Relaxed surfaces of Nb9C6Se6Na (P-31m)

Miller indices refer to the conventional cell with roughly a = 5.6 Å, c = 13.3 Å. A slab's termination, or an adsorbate's site, needn't be the most stable one. Unless it was free, the lattice is the bulk crystal's, which may come from another functional.

A (0001) slab (12 C, 2 Na, 18 Nb and 12 Se atoms), relaxed in r2SCAN:
44
Lattice="5.6243 0 0 0 9.7416 0 0 0 28.0997" pbc="T T F"
Na 0.005 0 7.728
Se 3.717 0 9.734
Se 0.944 1.657 9.74
Se 3.755 3.258 9.722
Se 0.943 4.871 9.726
Se 3.755 6.484 9.722
Se 0.944 8.085 9.74
Nb 1.863 0 11.546
Nb 4.678 1.633 11.542
Nb 1.885 3.263 11.542
Nb 4.687 4.871 11.539
Nb 1.885 6.479 11.542
Nb 4.678 8.109 11.542
C 3.735 0 12.757
C 0.934 1.625 12.761
C 3.754 3.246 12.77
C 0.947 4.871 12.773
C 3.754 6.496 12.77
C 0.934 8.116 12.761
Nb 5.606 0 14.043
Nb 0.009 3.247 14.046
Nb 0.009 6.494 14.046
Nb 2.803 1.623 14.053
Nb 2.83 4.871 14.057
Nb 2.803 8.118 14.053
C 1.865 0 15.327
C 4.683 1.625 15.33
C 1.879 3.245 15.338
C 4.702 4.871 15.342
C 1.879 6.496 15.338
C 4.683 8.117 15.33
Nb 3.749 0 16.561
Nb 0.927 1.608 16.558
Nb 3.758 3.238 16.558
Nb 0.949 4.871 16.554
Nb 3.758 6.503 16.558
Nb 0.927 8.133 16.558
Se 1.869 0 18.374
Se 4.681 1.613 18.377
Se 1.868 3.214 18.359
Se 4.72 4.871 18.366
Se 1.868 6.528 18.359
Se 4.681 8.128 18.377
Na 2.807 4.871 20.372

A (0001) slab (6 C, 1 Na, 9 Nb and 6 Se atoms), relaxed in r2SCAN with the first 9 atoms held:
22
Lattice="5.6243 0 0 -2.8122 4.8708 0 0 0 25.7804" pbc="T T F"
Nb 1.87 0 11.541
Nb -0.935 1.62 11.541
Nb 1.877 3.251 11.541
C 3.747 0 12.766
C 0.939 1.626 12.766
C -1.873 3.245 12.766
Nb 0 0 14.05
Nb 2.812 1.624 14.05
Nb 0 3.247 14.05
Na 0 0 7.748
Se 3.722 0 9.731
Se 0.951 1.647 9.731
Se -1.861 3.223 9.731
C 1.876 0 15.322
C -0.938 1.624 15.322
C 1.874 3.246 15.322
Nb 3.752 0 16.546
Nb 0.936 1.622 16.546
Nb -1.876 3.249 16.546
Se 1.877 0 18.363
Se -0.938 1.625 18.363
Se 1.874 3.245 18.363
